Relaxed point defects in Ti3Zr2Br10Hg3 (Cm)

Each is one defect in a periodic cell, named by the atoms that it adds and removes. Nearby atoms may have rearranged, and its site needn't be the most stable one. Unless it was free, the lattice is the bulk crystal's, which may come from another functional.

Hg in place of one Zr atom (Br30Hg10Ti9Zr5, charge -1, atomic moments summing to 0.8 μB), loosely relaxed in r2SCAN+rVV10:
54
Lattice="9.0209 8.6912 0.0077 9.0209 -8.6912 0.0077 8.0095 0 -9.7443" pbc="T T T"
Ti 16.908 -5.245 -9.729
Ti 13.964 -3.609 -9.721
Zr 11.015 -1.758 -9.733
Zr 23.074 -1.758 -9.729
Ti 26.013 0 -9.722
Zr 23.074 1.752 -9.723
Ti 19.981 3.445 -9.723
Ti 17.051 5.205 -9.729
Br 18.956 -5.157 -8.04
Br 16 -3.479 -8.04
Br 13.07 -1.735 -8.016
Br 9.955 -0.013 -7.956
Br 22.001 -0.007 -7.972
Br 19.013 1.63 -8.032
Br 16.011 3.539 -7.994
Br 13.083 5.14 -7.975
Br 19.009 5.147 -7.965
Br 16.08 6.942 -7.982
Br 16.057 -6.971 -7.947
Br 12.948 -5.226 -7.944
Br 12.939 1.812 -7.946
Br 19.307 -1.889 -7.768
Br 15.753 0.232 -7.692
Hg 11.935 -7.114 -4.862
Hg 5.875 -0.123 -4.945
Hg 17.976 -0.063 -4.9
Hg 12.089 -0.014 -4.914
Hg 9.3 1.809 -4.86
Hg 15.041 -1.752 -4.844
Hg 9.056 -1.621 -4.807
Hg 14.879 1.86 -4.779
Hg 12.018 6.917 -4.769
Br 7.745 0.269 -2.101
Br 11.355 -1.893 -2.021
Br 1.942 -0.022 -1.78
Br 14.013 0.002 -1.751
Br 17.069 1.724 -1.761
Br 4.934 1.811 -1.804
Br 10.94 -5.165 -1.704
Br 14.107 -3.557 -1.745
Br 7.985 -3.478 -1.686
Br 5.07 -1.737 -1.703
Br 17.101 -1.745 -1.734
Br 11.025 1.647 -1.7
Br 13.954 3.474 -1.745
Br 8.005 3.554 -1.737
Br 11.002 5.145 -1.738
Hg 9.26 -1.245 -0.062
Ti 12.151 -3.47 -0.001
Ti 11.955 -0.252 -0.003
Ti 5.902 0.195 0.001
Zr 2.966 1.739 -0.004
Zr 8.866 1.683 -0.005
Ti 6.008 3.432 0.004

Hg in place of one Zr atom (Br30Hg10Ti9Zr5, charge -3, atomic moments summing to 2.3 μB), relaxed in r2SCAN+rVV10:
54
Lattice="9.0209 8.6912 0.0077 9.0209 -8.6912 0.0077 8.0095 0 -9.7443" pbc="T T T"
Ti 16.839 -5.381 -9.726
Ti 13.968 -3.674 -9.718
Zr 11.046 -1.775 -9.733
Zr 23.065 -1.745 -9.721
Ti 26.018 0.018 -9.715
Ti 14.007 0.197 -9.731
Zr 23.071 1.701 -9.714
Ti 20.052 3.422 -9.716
Ti 17.055 5.273 -9.722
Br 18.951 -5.111 -8.041
Br 15.972 -3.563 -7.986
Br 19.141 -1.791 -7.956
Br 13.119 -1.731 -8.023
Br 9.984 -0.022 -7.957
Br 18.989 1.635 -8.048
Br 12.933 1.818 -7.962
Br 16.024 3.558 -8.017
Br 16.05 -7.02 -7.871
Br 12.96 -5.262 -7.898
Br 22.041 -0.022 -7.883
Br 19.035 5.141 -7.949
Br 13.076 5.171 -7.91
Br 16.089 6.956 -7.95
Br 15.796 0.342 -7.481
Hg 5.788 -0.244 -4.932
Hg 12.162 -0.129 -4.888
Hg 18.016 -0.114 -4.892
Hg 9.57 1.793 -4.947
Hg 11.915 -7.139 -4.845
Hg 15.107 -1.662 -4.83
Hg 9.102 -1.601 -4.788
Hg 11.888 6.889 -4.844
Hg 14.844 1.848 -4.735
Br 7.784 0.44 -2.395
Br 7.948 -3.596 -1.764
Br 14.099 -3.52 -1.803
Br 11.192 -1.796 -1.834
Br 1.969 -0.029 -1.78
Br 14.061 -0.014 -1.822
Br 17.062 1.667 -1.812
Br 4.932 1.816 -1.771
Br 13.963 3.442 -1.766
Br 10.937 -5.128 -1.713
Br 5.125 -1.723 -1.695
Br 17.111 -1.73 -1.746
Br 11.012 1.645 -1.679
Br 8.02 3.589 -1.713
Br 11.024 5.136 -1.746
Hg 8.751 -1.271 -0.11
Ti 12.243 -3.42 0.005
Ti 12.177 -0.137 0.006
Zr 8.782 1.61 -0.018
Zr 2.939 1.77 -0.002
Ti 5.996 3.481 0.006

Hg in place of one Ti atom (Br30Hg10Ti8Zr6, charge +2), loosely relaxed in r2SCAN+rVV10:
54
Lattice="9.0209 8.6912 0.0077 9.0209 -8.6912 0.0077 8.0095 0 -9.7443" pbc="T T T"
Zr 23.125 -1.896 -9.728
Ti 13.988 0.006 -9.738
Hg 25.363 0.002 -9.712
Ti 16.865 4.977 -9.735
Br 18.967 -5.173 -8.068
Br 18.965 5.183 -8.067
Br 12.965 -5.081 -8.016
Br 15.979 -3.334 -7.963
Br 13.063 -1.703 -7.979
Br 19.148 -1.72 -8.004
Br 9.915 0.005 -8.001
Br 16.001 0.006 -7.962
Br 22.127 0.007 -8.008
Br 13.064 1.714 -7.979
Br 19.147 1.732 -8.004
Br 15.98 3.344 -7.965
Br 12.963 5.091 -8.015
Br 15.976 -6.528 -7.767
Br 15.97 6.54 -7.759
Hg 6.062 -0.042 -4.966
Hg 9.074 -1.667 -4.855
Hg 12.035 -0.001 -4.893
Hg 12.037 7.039 -4.851
Hg 12.076 -7.074 -4.839
Hg 14.997 -1.665 -4.832
Hg 18.023 -0.027 -4.846
Hg 9.087 1.615 -4.849
Hg 15.054 1.607 -4.828
Br 17.003 -2.14 -1.947
Br 17.007 2.151 -1.946
Br 7.971 -3.336 -1.768
Br 5.061 -1.7 -1.762
Br 7.988 0.004 -1.773
Br 5.063 1.712 -1.763
Br 7.971 3.347 -1.771
Br 10.959 -5.172 -1.662
Br 13.98 -3.598 -1.713
Br 11.147 -1.718 -1.727
Br 1.905 0.006 -1.741
Br 14.119 0.004 -1.712
Br 11.145 1.732 -1.728
Br 13.981 3.609 -1.718
Br 10.957 5.184 -1.658
Ti 8.854 -4.968 0.007
Ti 12.028 -3.481 0.009
Ti 6.019 -3.386 0.004
Zr 3.096 -1.69 0.001
Zr 9.078 -1.699 0.006
Ti 12.088 0.006 0.01
Zr 3.097 1.701 -0.002
Zr 9.075 1.709 0.004
Zr 15.112 1.907 0.011
Ti 6.019 3.394 0.004
Ti 12.03 3.49 0.007

Hg in place of one Ti atom (Br30Hg10Ti8Zr6, charge -2), relaxed in r2SCAN+rVV10:
54
Lattice="9.0209 8.6912 0.0077 9.0209 -8.6912 0.0077 8.0095 0 -9.7443" pbc="T T T"
Ti 16.976 -5.179 -9.735
Ti 14.021 -3.434 -9.738
Zr 17.064 -1.704 -9.735
Ti 20.066 0.01 -9.732
Hg 25.712 -0.014 -9.72
Ti 16.969 5.196 -9.731
Br 18.979 -5.158 -8.002
Br 12.968 -5.133 -8.035
Br 16 -3.427 -7.999
Br 13.033 -1.732 -8.016
Br 19.119 -1.721 -7.989
Br 15.974 0.007 -7.951
Br 22.091 0.006 -8.004
Br 13.032 1.744 -8.018
Br 19.114 1.736 -7.988
Br 15.997 3.434 -8.006
Br 12.961 5.14 -8.037
Br 18.976 5.17 -8
Br 10.084 0.011 -7.766
Br 15.941 -6.632 -7.625
Br 15.925 6.635 -7.616
Hg 12.123 -7.066 -4.898
Hg 14.93 -1.643 -4.852
Hg 6.031 -0.022 -4.895
Hg 14.942 1.638 -4.874
Hg 12.092 7.019 -4.88
Hg 9.042 -1.687 -4.817
Hg 12.021 -0.031 -4.839
Hg 17.984 -0.008 -4.845
Hg 9.073 1.61 -4.833
Br 16.965 -2.05 -2.097
Br 16.975 2.048 -2.084
Br 2.074 0.004 -1.985
Br 7.963 0.003 -1.782
Br 10.967 -5.155 -1.73
Br 13.977 -3.548 -1.704
Br 7.989 -3.43 -1.727
Br 5.032 -1.732 -1.724
Br 11.116 -1.719 -1.734
Br 14.081 0.007 -1.718
Br 5.034 1.744 -1.733
Br 11.117 1.735 -1.739
Br 7.989 3.439 -1.731
Br 13.982 3.555 -1.7
Br 10.968 5.167 -1.724
Ti 11.997 -3.484 0.009
Zr 15.21 -1.817 0.011
Zr 2.931 -1.697 0.001
Ti 5.976 0.01 0.003
Zr 2.932 1.71 -0.006
Zr 9.054 1.712 0.002
Zr 15.213 1.824 0.012
Ti 6.008 3.44 0.001
Ti 11.999 3.494 0.009

Hg in place of one Ti atom (Br30Hg10Ti8Zr6, charge -1, atomic moments summing to 0.7 μB), loosely relaxed in r2SCAN+rVV10:
54
Lattice="9.0209 8.6912 0.0077 9.0209 -8.6912 0.0077 8.0095 0 -9.7443" pbc="T T T"
Zr 23.175 -1.868 -9.73
Ti 20.068 0.026 -9.731
Ti 20.026 3.504 -9.732
Ti 16.921 5.216 -9.73
Hg 16.67 8.266 -9.728
Br 12.991 -5.136 -8.027
Br 18.999 -5.143 -8.029
Br 15.967 -3.403 -7.971
Br 12.999 -1.709 -8.023
Br 19.112 -1.702 -7.989
Br 22.089 -0.005 -7.996
Br 13.086 1.746 -7.993
Br 19.122 1.754 -7.987
Br 16.01 3.423 -8.016
Br 12.933 5.121 -8.03
Br 18.959 5.199 -8.011
Br 15.981 0.005 -7.948
Br 10.043 0.11 -7.868
Br 16.046 -6.709 -7.811
Br 15.832 6.566 -7.496
Hg 12.156 -7.055 -4.879
Hg 14.871 -1.642 -4.888
Hg 6.045 0.003 -4.903
Hg 12.007 0.005 -4.861
Hg 12.074 7.036 -4.857
Hg 9.074 -1.666 -4.849
Hg 18.003 -0.003 -4.845
Hg 9.06 1.631 -4.837
Hg 15.032 1.628 -4.823
Br 16.878 -2.119 -2.214
Br 2.038 0.105 -1.891
Br 17.071 1.975 -1.901
Br 7.958 -3.403 -1.762
Br 7.973 0.004 -1.783
Br 5.09 1.747 -1.752
Br 10.989 -5.14 -1.71
Br 13.951 -3.566 -1.706
Br 5.002 -1.708 -1.723
Br 11.11 -1.698 -1.738
Br 14.078 -0.007 -1.72
Br 11.121 1.753 -1.733
Br 8.004 3.428 -1.713
Br 14.003 3.551 -1.704
Br 10.95 5.194 -1.713
Ti 8.932 -5.063 0.004
Ti 11.993 -3.452 0.008
Ti 5.997 -3.415 0.004
Zr 2.904 -1.666 -0.002
Zr 9.052 -1.701 0.007
Ti 5.989 0.017 0.004
Zr 9.063 1.701 0.007
Zr 3.072 1.759 -0.008
Zr 15.177 1.785 0.014
Ti 6.014 3.44 0.003

Hg in place of one Br atom (Br29Hg10Ti9Zr6, charge +1), relaxed in r2SCAN+rVV10:
54
Lattice="9.0209 8.6912 0.0077 9.0209 -8.6912 0.0077 8.0095 0 -9.7443" pbc="T T T"
Zr 11.023 -1.741 -9.74
Ti 14.028 0.008 -9.708
Ti 26.034 -0.002 -9.725
Zr 11.015 1.755 -9.737
Br 16.068 -6.949 -7.995
Br 12.993 -5.154 -8.016
Br 18.995 -5.154 -7.992
Br 16.002 -3.507 -8.02
Br 13.07 -1.736 -7.995
Br 19.062 -1.735 -8.024
Br 9.964 0.001 -7.951
Br 21.995 0.003 -7.964
Br 13.068 1.746 -7.991
Br 19.068 1.743 -8.017
Br 16.007 3.516 -8.014
Br 12.992 5.16 -8.007
Br 19.006 5.162 -7.999
Br 16.07 6.949 -7.988
Br 15.986 0.004 -7.947
Hg 12.088 -7.069 -4.855
Hg 12.068 -0.021 -4.911
Hg 18.061 -0.025 -4.895
Hg 9.069 -1.67 -4.778
Hg 15.052 -1.67 -4.837
Hg 15.075 1.623 -4.843
Hg 9.079 1.661 -4.797
Hg 12.049 7.026 -4.845
Hg 5.977 0.023 -4.749
Hg 7.984 0.01 -2.38
Br 7.989 -3.521 -1.75
Br 1.961 0.005 -1.776
Br 13.987 0 -1.775
Br 10.999 -5.162 -1.734
Br 14.007 -3.538 -1.737
Br 5.08 -1.714 -1.733
Br 11.08 -1.743 -1.743
Br 17.094 -1.739 -1.728
Br 5.075 1.727 -1.728
Br 11.075 1.745 -1.748
Br 17.094 1.739 -1.729
Br 7.991 3.522 -1.748
Br 14.004 3.54 -1.742
Br 11 5.169 -1.737
Ti 9.01 -5.218 0.005
Ti 6.019 -3.456 -0.008
Ti 12.031 -3.475 0.004
Zr 15.042 -1.754 0.006
Zr 8.998 -1.702 -0.023
Ti 11.996 0.005 -0.008
Zr 9.007 1.714 -0.012
Zr 15.038 1.756 0
Ti 6.021 3.461 -0.002
Ti 12.023 3.475 -0.002
Ti 9.02 5.214 -0.001

Hg in place of one Br atom (Br29Hg10Ti9Zr6, charge -1, atomic moments summing to 1.2 μB), relaxed in r2SCAN+rVV10:
54
Lattice="9.0209 8.6912 0.0077 9.0209 -8.6912 0.0077 8.0095 0 -9.7443" pbc="T T T"
Ti 17.013 -5.184 -9.731
Ti 14.01 -3.459 -9.728
Ti 20.04 -3.463 -9.732
Zr 11.011 -1.733 -9.727
Zr 23.044 -1.739 -9.728
Ti 13.969 0.016 -9.652
Ti 20.003 0.009 -9.73
Ti 26.011 0.015 -9.721
Zr 11.007 1.749 -9.725
Ti 14.023 3.467 -9.727
Br 16.05 -6.928 -7.973
Br 12.978 -5.167 -7.978
Br 18.987 -5.156 -7.974
Br 15.996 -3.481 -7.99
Br 19.059 -1.735 -7.976
Br 19.057 1.742 -7.978
Br 16.022 3.491 -7.995
Br 12.994 5.179 -7.97
Br 19.004 5.16 -7.982
Br 16.055 6.956 -7.966
Br 13.025 -1.753 -7.929
Br 9.946 0.004 -7.946
Br 15.967 0.001 -7.887
Br 21.994 0.009 -7.944
Br 13.026 1.769 -7.922
Hg 12.104 -7.094 -4.857
Hg 12.064 -0.042 -4.884
Hg 18.063 -0.036 -4.886
Hg 9.096 -1.669 -4.815
Hg 15.083 -1.664 -4.822
Hg 6.013 -0.024 -4.759
Hg 9.136 1.614 -4.828
Hg 15.097 1.606 -4.828
Hg 12.105 7.043 -4.842
Hg 7.976 0.008 -2.384
Br 7.987 -3.476 -1.755
Br 11.082 -1.729 -1.757
Br 1.95 0.008 -1.777
Br 13.983 0.006 -1.773
Br 11.079 1.739 -1.757
Br 8.003 3.484 -1.758
Br 13.997 3.541 -1.753
Br 10.992 -5.167 -1.74
Br 14.01 -3.526 -1.747
Br 5.065 -1.702 -1.729
Br 17.077 -1.734 -1.744
Br 5.059 1.723 -1.729
Br 17.076 1.764 -1.739
Br 11.004 5.174 -1.745
Zr 9.023 -1.642 -0.014
Zr 9.017 1.636 -0.01
Zr 15.024 1.76 0.011
Ti 12.014 3.46 0.005
Ti 9.011 5.219 0.005

Hg in place of one Br atom (Br29Hg10Ti9Zr6, charge -3), relaxed in r2SCAN+rVV10:
54
Lattice="9.0209 8.6912 0.0077 9.0209 -8.6912 0.0077 8.0095 0 -9.7443" pbc="T T T"
Ti 14.046 -3.442 -9.734
Zr 11.07 -1.71 -9.7
Ti 14.072 0.025 -9.715
Zr 17.073 1.782 -9.724
Zr 10.977 2.012 -9.676
Ti 20.067 3.518 -9.716
Ti 17.088 5.247 -9.713
Br 16.113 -6.917 -8.004
Br 13.036 -5.14 -7.973
Br 16.077 -3.563 -8.024
Br 19.173 -1.78 -8.024
Br 13.13 -1.7 -7.954
Br 19.135 1.746 -7.976
Br 13.11 1.792 -7.992
Br 13.063 5.189 -7.995
Br 16.139 6.997 -7.967
Br 16.066 -0.007 -7.937
Br 22.054 0.023 -7.923
Br 10.033 0.09 -7.938
Br 16.061 3.557 -7.946
Br 19.054 5.2 -7.938
Hg 10.002 3.595 -7.387
Hg 9.034 1.885 -4.959
Hg 18.233 -3.478 -4.928
Hg 18.158 -0.105 -4.862
Hg 12.049 3.424 -4.949
Hg 15.369 -1.77 -4.825
Hg 9.076 -1.408 -4.808
Hg 6.189 0.004 -4.826
Hg 14.908 1.612 -4.841
Hg 12.055 7.016 -4.819
Br 11.032 -5.105 -1.855
Br 8.008 -3.512 -1.777
Br 14.1 -3.478 -1.775
Br 11.138 -1.706 -1.776
Br 8.029 0.024 -1.758
Br 14.04 0.024 -1.792
Br 17.1 1.756 -1.784
Br 8.066 3.558 -1.75
Br 5.097 -1.694 -1.723
Br 17.168 -1.701 -1.723
Br 2.046 0.089 -1.75
Br 5.079 1.781 -1.713
Br 11.12 1.767 -1.724
Br 14.03 3.572 -1.72
Br 11.049 5.216 -1.712
Ti 9.109 -5.273 -0.053
Ti 9.043 -8.628 0.001
Ti 12.148 -3.545 -0.04
Zr 9.1 -1.78 -0.008
Zr 15.119 -1.712 0.013
Ti 12.093 0.008 0.007
Zr 15.07 1.769 0.005
Ti 6.106 3.537 0

Hg in place of one Br atom (Br29Hg10Ti9Zr6, charge -2, atomic moments summing to 0.8 μB), relaxed in r2SCAN+rVV10:
54
Lattice="9.0209 8.6912 0.0077 9.0209 -8.6912 0.0077 8.0095 0 -9.7443" pbc="T T T"
Ti 14.062 -3.438 -9.726
Zr 11.069 -1.703 -9.693
Ti 14.063 0.047 -9.717
Zr 17.102 1.786 -9.709
Zr 11.011 1.927 -9.731
Ti 14.075 3.513 -9.735
Ti 20.046 3.52 -9.695
Ti 17.113 5.231 -9.693
Br 16.132 -6.897 -8.002
Br 13.05 -5.146 -7.961
Br 16.099 -3.531 -8.013
Br 19.152 -1.762 -8.009
Br 13.086 1.785 -7.978
Br 13.027 5.204 -8.011
Br 16.114 6.986 -7.961
Br 13.126 -1.695 -7.933
Br 16.074 0.011 -7.929
Br 22.047 0.029 -7.933
Br 10.033 0.092 -7.943
Br 19.134 1.761 -7.933
Br 16.054 3.555 -7.934
Br 19.068 5.225 -7.906
Hg 10.036 3.564 -7.384
Hg 18.168 -3.56 -4.91
Hg 18.339 -0.328 -4.858
Hg 6.043 -0.038 -4.861
Hg 9.045 1.911 -4.888
Hg 12.051 3.447 -4.912
Hg 15.399 -1.691 -4.823
Hg 8.978 -1.315 -4.833
Hg 14.892 1.665 -4.836
Hg 12.217 6.813 -4.827
Br 11.053 -5.125 -1.884
Br 8.016 -3.475 -1.804
Br 14.102 -3.467 -1.794
Br 11.121 -1.676 -1.826
Br 14.034 0.036 -1.785
Br 2.044 0.067 -1.761
Br 8.036 0.056 -1.768
Br 17.102 1.747 -1.798
Br 5.083 1.785 -1.752
Br 5.093 -1.691 -1.725
Br 17.16 -1.721 -1.718
Br 11.119 1.79 -1.735
Br 8.067 3.559 -1.719
Br 14.032 3.564 -1.713
Br 11.063 5.228 -1.708
Ti 9.11 -5.217 -0.09
Ti 12.083 -3.474 -0.084
Ti 9.049 -8.655 0.007
Zr 9.107 -1.737 -0.021
Zr 15.097 -1.702 0.008
Ti 12.046 0.03 0.01
Zr 15.083 1.772 0.01

Zr in place of one Hg atom (Br30Hg8Ti9Zr7, charge +2, atomic moments summing to 1.3 μB), relaxed in r2SCAN+rVV10:
54
Lattice="9.0209 8.6912 0.0077 9.0209 -8.6912 0.0077 8.0095 0 -9.7443" pbc="T T T"
Ti 20.063 -3.489 -9.726
Zr 23.054 -1.784 -9.714
Zr 16.996 -1.73 -9.721
Ti 20.026 0.005 -9.676
Zr 16.995 1.729 -9.717
Zr 23.053 1.785 -9.716
Ti 20.063 3.487 -9.724
Br 13.044 -1.728 -8.059
Br 13.038 1.723 -8.061
Br 16.084 -6.947 -8.002
Br 18.991 -5.165 -8.01
Br 12.991 -5.142 -7.976
Br 15.982 -3.522 -7.983
Br 19.075 -1.751 -7.999
Br 9.94 0.007 -8.04
Br 19.077 1.753 -7.991
Br 15.981 3.522 -7.978
Br 12.988 5.143 -7.977
Br 18.99 5.165 -8.003
Br 16.085 6.95 -8
Br 15.949 -0.002 -7.918
Br 22.007 0 -7.949
Hg 10.338 -1.77 -5.228
Hg 10.353 1.813 -5.234
Hg 12.041 -7.097 -4.861
Hg 13.933 -1.805 -4.917
Hg 5.944 -0.082 -4.903
Hg 18.061 -0.047 -4.891
Hg 13.922 1.878 -4.902
Hg 12.004 6.989 -4.848
Zr 12.023 0.022 -3.701
Br 10.983 -5.135 -1.759
Br 5.056 -1.742 -1.767
Br 1.936 -0.002 -1.822
Br 7.986 0.003 -1.803
Br 14.034 -0.004 -1.77
Br 5.061 1.744 -1.774
Br 7.987 -3.509 -1.741
Br 14.007 -3.539 -1.734
Br 17.071 -1.756 -1.743
Br 11.066 -1.738 -1.726
Br 11.068 1.754 -1.713
Br 17.07 1.757 -1.747
Br 7.989 3.513 -1.733
Br 14.007 3.543 -1.731
Br 10.982 5.139 -1.75
Zr 2.991 1.763 -0.057
Ti 9.001 -5.206 -0.008
Ti 6.008 -3.469 -0.005
Zr 2.99 -1.756 -0.042
Ti 6.002 0.002 -0.033
Ti 17.995 0.002 -0.022
Ti 6.008 3.469 -0.005
Ti 9.003 5.209 -0.001

Zr in place of one Hg atom (Br30Hg8Ti9Zr7, charge +1, atomic moments summing to 1.9 μB), relaxed in r2SCAN+rVV10:
54
Lattice="9.0209 8.6912 0.0077 9.0209 -8.6912 0.0077 8.0095 0 -9.7443" pbc="T T T"
Ti 20.067 -3.489 -9.733
Zr 23.054 -1.783 -9.708
Zr 17.005 -1.734 -9.73
Ti 20.03 0.006 -9.697
Zr 16.995 1.731 -9.73
Zr 23.059 1.785 -9.709
Ti 20.061 3.487 -9.728
Br 13.041 -1.722 -8.071
Br 13.037 1.721 -8.074
Br 16.094 -6.944 -7.993
Br 19.001 -5.164 -8.021
Br 12.992 -5.136 -7.973
Br 15.988 -3.518 -7.982
Br 19.08 -1.748 -8.005
Br 9.954 0.007 -8.04
Br 19.074 1.75 -7.998
Br 15.986 3.519 -7.982
Br 12.992 5.134 -7.972
Br 18.996 5.167 -8.025
Br 16.093 6.947 -7.998
Br 15.95 -0.004 -7.932
Br 22.004 0.001 -7.945
Hg 10.212 -1.747 -5.144
Hg 10.221 1.805 -5.131
Hg 12.04 -7.095 -4.865
Hg 13.962 -1.85 -4.902
Hg 5.97 -0.08 -4.907
Hg 18.047 -0.053 -4.898
Hg 13.911 1.936 -4.888
Hg 12.007 6.98 -4.852
Zr 12.084 0.012 -3.662
Br 10.985 -5.135 -1.772
Br 7.988 -3.514 -1.752
Br 5.06 -1.745 -1.781
Br 1.934 0 -1.833
Br 7.994 -0.002 -1.816
Br 14.059 0.001 -1.75
Br 5.062 1.747 -1.788
Br 7.987 3.515 -1.751
Br 10.982 5.137 -1.767
Br 14.01 -3.535 -1.734
Br 11.077 -1.755 -1.729
Br 17.072 -1.756 -1.74
Br 11.068 1.76 -1.713
Br 17.072 1.758 -1.745
Br 14.01 3.538 -1.726
Zr 2.99 -1.757 -0.056
Zr 2.991 1.764 -0.065
Ti 9.008 -5.203 -0.008
Ti 6.012 -3.468 -0.008
Ti 6.003 0.004 -0.045
Ti 18.004 0.005 -0.017
Ti 6.01 3.468 -0.011
Ti 9.007 5.201 -0.008

Zr in place of one Br atom (Br29Hg9Ti9Zr7, charge +1, atomic moments summing to 1.5 μB), loosely relaxed in r2SCAN+rVV10:
54
Lattice="9.0209 8.6912 0.0077 9.0209 -8.6912 0.0077 8.0095 0 -9.7443" pbc="T T T"
Ti 25.921 0.004 -9.664
Ti 19.986 3.499 -9.72
Ti 16.942 5.267 -9.61
Br 19.037 -1.713 -8.067
Br 12.988 1.796 -8.055
Br 12.948 5.219 -8.112
Br 16 -6.864 -7.997
Br 12.943 -5.136 -8.007
Br 18.949 -5.11 -8.047
Br 15.943 -3.479 -8.031
Br 13.015 -1.691 -8.018
Br 15.928 0.024 -7.977
Br 21.966 -0.004 -8.026
Br 9.921 0.054 -7.975
Br 19.023 1.762 -8.002
Br 15.91 3.519 -7.96
Br 18.981 5.204 -7.96
Br 16.015 6.989 -7.884
Hg 12.988 6.542 -4.978
Hg 12.061 -7.619 -4.908
Hg 6.168 0.088 -4.916
Hg 11.781 0.073 -4.902
Hg 14.606 1.545 -4.94
Hg 8.966 1.739 -4.861
Hg 18.985 -1.675 -4.835
Hg 8.983 -1.611 -4.837
Hg 15.819 -1.227 -4.346
Zr 17.741 -1.799 -2.091
Br 10.928 -5.132 -1.808
Br 7.911 -3.495 -1.777
Br 13.986 -3.461 -1.791
Br 11.019 -1.692 -1.777
Br 1.848 0.007 -1.846
Br 13.939 0.021 -1.782
Br 7.912 0.064 -1.8
Br 17.027 1.713 -1.755
Br 5.002 1.784 -1.785
Br 11.017 1.796 -1.752
Br 13.931 3.568 -1.753
Br 10.925 5.201 -1.78
Br 4.996 -1.69 -1.736
Br 7.957 3.672 -1.747
Ti 11.96 -3.452 -0.065
Zr 15.165 -1.716 -0.068
Ti 8.962 -5.168 -0.041
Ti 5.945 -3.443 -0.014
Zr 2.939 -1.707 -0.002
Zr 8.96 -1.712 -0.042
Ti 5.939 0.054 -0.02
Ti 11.943 0.054 -0.027
Zr 2.936 1.799 -0.045
Zr 8.966 1.798 -0.007
Zr 14.979 1.782 -0.012
Ti 5.959 3.526 -0.042

Zr in place of one Br atom (Br29Hg9Ti9Zr7, charge -1), relaxed in r2SCAN+rVV10:
54
Lattice="9.0209 8.6912 0.0077 9.0209 -8.6912 0.0077 8.0095 0 -9.7443" pbc="T T T"
Zr 10.949 -1.699 -9.727
Ti 25.978 0.022 -9.677
Ti 19.956 3.517 -9.726
Ti 16.996 5.287 -9.654
Br 19.038 -1.698 -8.069
Br 12.947 5.227 -8.114
Br 15.991 -6.857 -7.978
Br 12.938 -5.132 -8.013
Br 18.95 -5.099 -8.032
Br 15.947 -3.475 -8.029
Br 13.028 -1.684 -7.999
Br 15.937 0.041 -7.972
Br 21.967 0.003 -8.029
Br 12.991 1.805 -8.046
Br 19.023 1.771 -7.998
Br 15.903 3.538 -7.964
Br 9.937 0.068 -7.946
Br 18.987 5.212 -7.937
Br 16.023 6.998 -7.92
Hg 12.907 6.515 -4.969
Hg 12.004 -7.659 -4.917
Hg 6.162 0.045 -4.921
Hg 11.903 0.05 -4.898
Hg 14.779 1.518 -4.905
Hg 9.009 1.74 -4.853
Hg 18.853 -1.717 -4.797
Hg 9.038 -1.578 -4.838
Hg 15.705 -1.502 -4.353
Zr 17.68 -1.749 -2.061
Br 10.924 -5.128 -1.817
Br 7.914 -3.495 -1.777
Br 13.963 -3.47 -1.801
Br 11.015 -1.684 -1.785
Br 1.858 -0.003 -1.845
Br 13.932 0.037 -1.8
Br 7.912 0.078 -1.804
Br 17.035 1.703 -1.766
Br 4.995 1.784 -1.785
Br 11.013 1.812 -1.769
Br 13.925 3.579 -1.752
Br 7.951 3.687 -1.754
Br 10.918 5.248 -1.797
Br 4.999 -1.68 -1.732
Ti 11.956 -3.447 -0.065
Zr 15.154 -1.713 -0.109
Ti 8.972 -5.181 -0.037
Ti 5.943 -3.429 -0.011
Zr 8.959 -1.7 -0.041
Ti 5.944 0.061 -0.014
Ti 11.948 0.064 -0.034
Zr 2.922 1.807 -0.04
Zr 8.971 1.822 -0.01
Zr 14.986 1.778 -0.016
Ti 5.944 3.532 -0.045

Ti in place of one Hg atom (Br30Hg8Ti10Zr6, charge +2, atomic moments summing to 1.6 μB), relaxed in r2SCAN+rVV10:
54
Lattice="9.0209 8.6912 0.0077 9.0209 -8.6912 0.0077 8.0095 0 -9.7443" pbc="T T T"
Ti 20.067 -3.491 -9.733
Zr 23.059 -1.776 -9.729
Zr 17.01 -1.731 -9.728
Ti 20.037 0.006 -9.686
Zr 17.008 1.733 -9.732
Zr 23.06 1.782 -9.726
Ti 20.072 3.489 -9.732
Br 13.056 -1.731 -8.058
Br 13.056 1.725 -8.066
Br 16.093 -6.947 -8.009
Br 19.008 -5.171 -8.007
Br 13.001 -5.144 -7.984
Br 15.996 -3.523 -7.989
Br 19.087 -1.751 -8.006
Br 9.955 0.001 -8.029
Br 22.015 0.002 -7.957
Br 19.086 1.754 -8.002
Br 15.991 3.526 -7.998
Br 13 5.147 -7.992
Br 18.999 5.163 -8.012
Br 16.088 6.95 -8.012
Br 15.964 0.001 -7.93
Hg 10.534 -1.857 -5.2
Hg 9.989 1.496 -5.034
Hg 12.023 -7.09 -4.866
Hg 13.994 -1.571 -4.919
Hg 18.058 -0.084 -4.895
Hg 5.97 -0.015 -4.908
Hg 13.533 1.994 -4.877
Hg 12.033 7.003 -4.853
Ti 11.998 -0.002 -3.611
Br 10.995 -5.139 -1.76
Br 17.08 -1.75 -1.753
Br 5.068 -1.741 -1.769
Br 1.947 -0.001 -1.821
Br 7.994 0.001 -1.812
Br 14.026 0.004 -1.789
Br 5.069 1.744 -1.775
Br 10.995 5.143 -1.759
Br 8 -3.512 -1.745
Br 14.013 -3.534 -1.749
Br 11.077 -1.736 -1.734
Br 11.085 1.747 -1.731
Br 17.084 1.757 -1.749
Br 8 3.516 -1.75
Br 14.021 3.548 -1.733
Zr 3 1.762 -0.053
Ti 9.019 -5.206 -0.009
Ti 6.022 -3.468 -0.008
Zr 3.001 -1.758 -0.044
Ti 6.013 0 -0.037
Ti 18.007 0.001 -0.022
Ti 6.019 3.473 -0.019
Ti 9.013 5.213 -0.013
